Relaxed structures from a DFT study of Al(C2H5)I adsorbed on Al-terminated Al3Ta(110)

They can include metastable forms and reference structures, such as a clean host or a free molecule. Learned potentials proposed many of the starting structures, and made any amorphous part.

A slab (Al67C2H5ITa18), relaxed in rev-vdW-DF2 with the first 48 atoms held:
93
Lattice="10.8783 0 0 -2.7196 12.8247 0 0 0 25" pbc="T T F"
Al 1.36 2.138 6
Al 4.079 2.138 6
Al 6.799 2.138 6
Al 9.518 2.138 6
Al -1.36 6.412 6
Al 1.36 6.412 6
Al 4.079 6.412 6
Al 6.799 6.412 6
Al -1.36 10.687 6
Al 1.36 10.687 6
Al 4.079 10.687 6
Al 6.799 10.687 6
Al 0 0 7.36
Ta 2.72 0 7.36
Al 5.439 0 7.36
Ta 8.159 0 7.36
Ta 0 4.275 7.36
Al 2.72 4.275 7.36
Ta 5.439 4.275 7.36
Al 8.159 4.275 7.36
Al 0 8.55 7.36
Ta 2.72 8.55 7.36
Al 5.439 8.55 7.36
Ta 8.159 8.55 7.36
Al 1.36 2.138 8.72
Al 4.079 2.138 8.72
Al 6.799 2.138 8.72
Al 9.518 2.138 8.72
Al -1.36 6.412 8.72
Al 1.36 6.412 8.72
Al 4.079 6.412 8.72
Al 6.799 6.412 8.72
Al -1.36 10.687 8.72
Al 1.36 10.687 8.72
Al 4.079 10.687 8.72
Al 6.799 10.687 8.72
Ta 0 0 10.079
Al 2.72 0 10.079
Ta 5.439 0 10.079
Al 8.159 0 10.079
Al 0 4.275 10.079
Ta 2.72 4.275 10.079
Al 5.439 4.275 10.079
Ta 8.159 4.275 10.079
Ta 0 8.55 10.079
Al 2.72 8.55 10.079
Ta 5.439 8.55 10.079
Al 8.159 8.55 10.079
Al 1.357 2.135 11.412
Al 4.077 2.141 11.415
Al 6.802 2.139 11.414
Al 9.518 2.133 11.411
Al 1.364 6.418 11.41
Al 4.079 6.41 11.42
Al 6.796 6.41 11.399
Al 9.514 6.411 11.412
Al -1.363 10.689 11.411
Al 1.36 10.69 11.389
Al 4.078 10.686 11.417
Al 6.797 10.687 11.418
Ta 2.713 0.005 12.782
Ta 8.158 0.004 12.79
Ta -0.003 4.264 12.782
Ta 5.448 4.287 12.78
Ta 2.71 8.546 12.815
Ta 8.154 8.548 12.783
Al 5.441 0.02 13.014
Al 10.873 0 13.008
Al 2.729 4.277 13.025
Al 8.164 4.265 13
Al 5.439 8.528 12.988
Al -0.02 8.553 12.971
Al 1.314 6.351 14.032
Al 6.826 6.398 14.024
Al -1.379 10.691 14.049
Al 1.327 10.743 14
Al 1.362 2.138 14.053
Al 4.081 2.148 14.058
Al 6.792 2.149 14.054
Al 9.514 2.135 14.051
Al 4.119 6.376 14.136
Al 9.511 6.411 14.06
Al 4.1 10.714 14.055
Al 6.795 10.68 14.064
Al 2.45 8.488 15.501
H 0.309 9.304 16.665
I 4.354 7.042 16.885
C 1.333 9.102 17.029
H 1.95 11.213 17.085
H 1.25 8.254 17.731
C 1.9 10.335 17.752
H 2.921 10.154 18.125
H 1.282 10.621 18.618

A slab (Al67C2H5ITa18), relaxed in rev-vdW-DF2 with the first 48 atoms held:
93
Lattice="10.8783 0 0 -2.7196 12.8247 0 0 0 25" pbc="T T F"
Al 1.36 2.138 6
Al 4.079 2.138 6
Al 6.799 2.138 6
Al 9.518 2.138 6
Al -1.36 6.412 6
Al 1.36 6.412 6
Al 4.079 6.412 6
Al 6.799 6.412 6
Al -1.36 10.687 6
Al 1.36 10.687 6
Al 4.079 10.687 6
Al 6.799 10.687 6
Al 0 0 7.36
Ta 2.72 0 7.36
Al 5.439 0 7.36
Ta 8.159 0 7.36
Ta 0 4.275 7.36
Al 2.72 4.275 7.36
Ta 5.439 4.275 7.36
Al 8.159 4.275 7.36
Al 0 8.55 7.36
Ta 2.72 8.55 7.36
Al 5.439 8.55 7.36
Ta 8.159 8.55 7.36
Al 1.36 2.138 8.72
Al 4.079 2.138 8.72
Al 6.799 2.138 8.72
Al 9.518 2.138 8.72
Al -1.36 6.412 8.72
Al 1.36 6.412 8.72
Al 4.079 6.412 8.72
Al 6.799 6.412 8.72
Al -1.36 10.687 8.72
Al 1.36 10.687 8.72
Al 4.079 10.687 8.72
Al 6.799 10.687 8.72
Ta 0 0 10.079
Al 2.72 0 10.079
Ta 5.439 0 10.079
Al 8.159 0 10.079
Al 0 4.275 10.079
Ta 2.72 4.275 10.079
Al 5.439 4.275 10.079
Ta 8.159 4.275 10.079
Ta 0 8.55 10.079
Al 2.72 8.55 10.079
Ta 5.439 8.55 10.079
Al 8.159 8.55 10.079
Al 1.361 2.137 11.41
Al 4.079 2.137 11.41
Al 6.799 2.136 11.415
Al 9.517 2.136 11.418
Al -1.361 6.417 11.402
Al 1.362 6.41 11.411
Al 4.082 6.41 11.399
Al 6.8 6.409 11.419
Al -1.361 10.69 11.388
Al 1.364 10.69 11.413
Al 4.082 10.688 11.417
Al 6.8 10.681 11.424
Ta 2.726 0.009 12.782
Ta 8.159 0.002 12.788
Ta 0.001 4.271 12.782
Ta 5.428 4.279 12.776
Ta 2.726 8.548 12.784
Ta 8.17 8.538 12.825
Al -0.002 0.019 13.012
Al 5.446 0.005 13.012
Al 2.713 4.264 12.997
Al 8.15 4.277 13.02
Al 5.438 8.526 12.99
Al 0.024 8.558 12.979
Al 4.087 2.148 14.049
Al -1.316 6.367 14.019
Al 4.054 6.393 14.024
Al -1.321 10.748 14
Al 1.362 2.137 14.054
Al 6.797 2.148 14.058
Al 9.515 2.14 14.059
Al 1.369 6.409 14.054
Al 6.754 6.363 14.129
Al 1.38 10.694 14.052
Al 4.081 10.681 14.063
Al 6.781 10.721 14.067
Al 8.337 8.565 15.507
H 0.446 8.323 16.593
H -1.12 10.309 16.8
I 6.71 6.816 16.902
C -1.476 9.287 17.031
C -0.281 8.401 17.419
H -0.599 7.378 17.674
H 8.71 9.4 17.884
H 0.261 8.803 18.291

A slab (Al67C2H5ITa18), relaxed in rev-vdW-DF2 with the first 48 atoms held:
93
Lattice="10.8783 0 0 -2.7196 12.8247 0 0 0 25" pbc="T T F"
Al 1.36 2.138 6
Al 4.079 2.138 6
Al 6.799 2.138 6
Al 9.518 2.138 6
Al -1.36 6.412 6
Al 1.36 6.412 6
Al 4.079 6.412 6
Al 6.799 6.412 6
Al -1.36 10.687 6
Al 1.36 10.687 6
Al 4.079 10.687 6
Al 6.799 10.687 6
Al 0 0 7.36
Ta 2.72 0 7.36
Al 5.439 0 7.36
Ta 8.159 0 7.36
Ta 0 4.275 7.36
Al 2.72 4.275 7.36
Ta 5.439 4.275 7.36
Al 8.159 4.275 7.36
Al 0 8.55 7.36
Ta 2.72 8.55 7.36
Al 5.439 8.55 7.36
Ta 8.159 8.55 7.36
Al 1.36 2.138 8.72
Al 4.079 2.138 8.72
Al 6.799 2.138 8.72
Al 9.518 2.138 8.72
Al -1.36 6.412 8.72
Al 1.36 6.412 8.72
Al 4.079 6.412 8.72
Al 6.799 6.412 8.72
Al -1.36 10.687 8.72
Al 1.36 10.687 8.72
Al 4.079 10.687 8.72
Al 6.799 10.687 8.72
Ta 0 0 10.079
Al 2.72 0 10.079
Ta 5.439 0 10.079
Al 8.159 0 10.079
Al 0 4.275 10.079
Ta 2.72 4.275 10.079
Al 5.439 4.275 10.079
Ta 8.159 4.275 10.079
Ta 0 8.55 10.079
Al 2.72 8.55 10.079
Ta 5.439 8.55 10.079
Al 8.159 8.55 10.079
Al 1.361 2.137 11.414
Al 4.079 2.136 11.416
Al 6.8 2.137 11.41
Al 9.518 2.138 11.411
Al -1.357 6.411 11.396
Al 1.361 6.412 11.42
Al 4.076 6.417 11.411
Al 6.802 6.41 11.414
Al -1.357 10.689 11.419
Al 1.361 10.684 11.424
Al 4.078 10.688 11.395
Al 6.803 10.69 11.404
Ta 2.72 0.003 12.789
Ta 8.165 0.005 12.782
Ta -0.009 4.285 12.778
Ta 5.442 4.268 12.781
Ta 2.731 8.54 12.822
Ta 8.165 8.55 12.78
Al 0.007 0.007 13.012
Al 5.436 0.015 13.009
Al 2.713 4.275 13.022
Al 8.152 4.265 13
Al 0.001 8.53 12.98
Al 5.46 8.553 12.978
Al 9.526 2.149 14.049
Al 4.123 6.357 14.035
Al 9.491 6.399 14.024
Al 4.107 10.747 14.01
Al 6.82 10.693 14.035
Al 4.077 2.138 14.056
Al 6.804 2.134 14.053
Al 1.355 2.15 14.057
Al 1.318 6.368 14.13
Al 6.807 6.413 14.06
Al -1.359 10.678 14.065
Al 1.34 10.72 14.073
Al 2.892 8.499 15.518
H 5.989 8.885 16.48
I 0.866 7.055 16.827
H 5.275 10.475 16.825
C 3.918 8.791 17.202
C 5.311 9.426 17.161
H 3.977 7.785 17.655
H 3.249 9.366 17.867
H 5.786 9.427 18.157

A slab (Al67C2H5ITa18), relaxed in rev-vdW-DF2 with the first 48 atoms held:
93
Lattice="10.8783 0 0 -2.7196 12.8247 0 0 0 25" pbc="T T F"
Al 1.36 2.138 6
Al 4.079 2.138 6
Al 6.799 2.138 6
Al 9.518 2.138 6
Al -1.36 6.412 6
Al 1.36 6.412 6
Al 4.079 6.412 6
Al 6.799 6.412 6
Al -1.36 10.687 6
Al 1.36 10.687 6
Al 4.079 10.687 6
Al 6.799 10.687 6
Al 0 0 7.36
Ta 2.72 0 7.36
Al 5.439 0 7.36
Ta 8.159 0 7.36
Ta 0 4.275 7.36
Al 2.72 4.275 7.36
Ta 5.439 4.275 7.36
Al 8.159 4.275 7.36
Al 0 8.55 7.36
Ta 2.72 8.55 7.36
Al 5.439 8.55 7.36
Ta 8.159 8.55 7.36
Al 1.36 2.138 8.72
Al 4.079 2.138 8.72
Al 6.799 2.138 8.72
Al 9.518 2.138 8.72
Al -1.36 6.412 8.72
Al 1.36 6.412 8.72
Al 4.079 6.412 8.72
Al 6.799 6.412 8.72
Al -1.36 10.687 8.72
Al 1.36 10.687 8.72
Al 4.079 10.687 8.72
Al 6.799 10.687 8.72
Ta 0 0 10.079
Al 2.72 0 10.079
Ta 5.439 0 10.079
Al 8.159 0 10.079
Al 0 4.275 10.079
Ta 2.72 4.275 10.079
Al 5.439 4.275 10.079
Ta 8.159 4.275 10.079
Ta 0 8.55 10.079
Al 2.72 8.55 10.079
Ta 5.439 8.55 10.079
Al 8.159 8.55 10.079
Al 1.36 2.141 11.387
Al 4.077 2.133 11.424
Al 6.797 2.137 11.417
Al 9.515 2.14 11.414
Al 1.358 6.415 11.414
Al 4.083 6.413 11.413
Al 6.799 6.408 11.411
Al 9.517 6.41 11.413
Al -1.358 10.692 11.402
Al 1.36 10.684 11.417
Al 4.076 10.685 11.4
Al 6.795 10.685 11.411
Ta -0.007 4.282 12.782
Ta 5.439 4.279 12.787
Ta 8.158 8.542 12.785
Ta 2.73 8.558 12.774
Ta -0.012 12.814 12.827
Ta 5.433 12.822 12.783
Al 10.854 0.008 12.979
Al 2.72 4.298 13.014
Al 8.154 4.276 13.009
Al 5.445 8.539 12.996
Al 0.01 8.553 13.021
Al 2.721 12.802 12.992
Al 1.323 2.198 13.999
Al -1.404 10.641 14.017
Al 4.104 10.668 14.024
Al 6.795 2.132 14.064
Al 9.497 2.144 14.052
Al 4.098 2.174 14.065
Al -1.357 6.414 14.054
Al 1.363 6.425 14.058
Al 4.074 6.424 14.053
Al 6.795 6.41 14.052
Al 1.402 10.641 14.128
Al 6.79 10.683 14.053
Al 2.538 0.017 15.509
H 7.707 12.62 16.589
H 1.131 1.772 16.8
I 1.432 11.083 16.903
C 1.477 0.747 17.031
C -2.447 12.697 17.418
H -2.137 11.672 17.678
H 2.169 0.854 17.885
H 10.61 0.281 18.286

A slab (Al67C2H5ITa18), relaxed in rev-vdW-DF2 with the first 48 atoms held:
93
Lattice="10.8783 0 0 -2.7196 12.8247 0 0 0 25" pbc="T T F"
Al 1.36 2.138 6
Al 4.079 2.138 6
Al 6.799 2.138 6
Al 9.518 2.138 6
Al -1.36 6.412 6
Al 1.36 6.412 6
Al 4.079 6.412 6
Al 6.799 6.412 6
Al -1.36 10.687 6
Al 1.36 10.687 6
Al 4.079 10.687 6
Al 6.799 10.687 6
Al 0 0 7.36
Ta 2.72 0 7.36
Al 5.439 0 7.36
Ta 8.159 0 7.36
Ta 0 4.275 7.36
Al 2.72 4.275 7.36
Ta 5.439 4.275 7.36
Al 8.159 4.275 7.36
Al 0 8.55 7.36
Ta 2.72 8.55 7.36
Al 5.439 8.55 7.36
Ta 8.159 8.55 7.36
Al 1.36 2.138 8.72
Al 4.079 2.138 8.72
Al 6.799 2.138 8.72
Al 9.518 2.138 8.72
Al -1.36 6.412 8.72
Al 1.36 6.412 8.72
Al 4.079 6.412 8.72
Al 6.799 6.412 8.72
Al -1.36 10.687 8.72
Al 1.36 10.687 8.72
Al 4.079 10.687 8.72
Al 6.799 10.687 8.72
Ta 0 0 10.079
Al 2.72 0 10.079
Ta 5.439 0 10.079
Al 8.159 0 10.079
Al 0 4.275 10.079
Ta 2.72 4.275 10.079
Al 5.439 4.275 10.079
Ta 8.159 4.275 10.079
Ta 0 8.55 10.079
Al 2.72 8.55 10.079
Ta 5.439 8.55 10.079
Al 8.159 8.55 10.079
Al 1.358 2.135 11.413
Al 4.078 2.14 11.414
Al 6.802 2.138 11.413
Al 9.518 2.133 11.411
Al 1.362 6.417 11.402
Al 4.079 6.409 11.418
Al 6.796 6.41 11.4
Al 9.515 6.41 11.411
Al -1.363 10.69 11.414
Al 1.359 10.691 11.387
Al 4.077 10.683 11.424
Al 6.797 10.687 11.417
Ta 2.712 0.007 12.782
Ta 8.159 0.004 12.787
Ta -0.001 4.267 12.785
Ta 5.45 4.283 12.774
Ta 2.707 8.539 12.827
Ta 8.153 8.547 12.783
Al 5.44 0.023 13.014
Al 10.873 0.001 13.009
Al 2.73 4.278 13.021
Al 8.164 4.263 12.996
Al 5.44 8.527 12.992
Al -0.025 8.558 12.978
Al 1.316 6.365 14.017
Al 6.824 6.394 14.024
Al 1.323 10.748 13.999
Al 1.363 2.139 14.054
Al 6.794 2.149 14.053
Al 9.515 2.135 14.052
Al 4.083 2.15 14.058
Al 4.122 6.366 14.128
Al 9.509 6.408 14.053
Al -1.381 10.694 14.052
Al 4.098 10.723 14.066
Al 6.795 10.681 14.064
Al 2.536 8.565 15.508
H -0.458 8.35 16.571
H 1.127 10.319 16.801
I 4.151 6.809 16.904
C 1.47 9.292 17.029
C 0.263 8.417 17.403
H 0.569 7.389 17.655
H 2.158 9.393 17.887
H -0.281 8.819 18.273
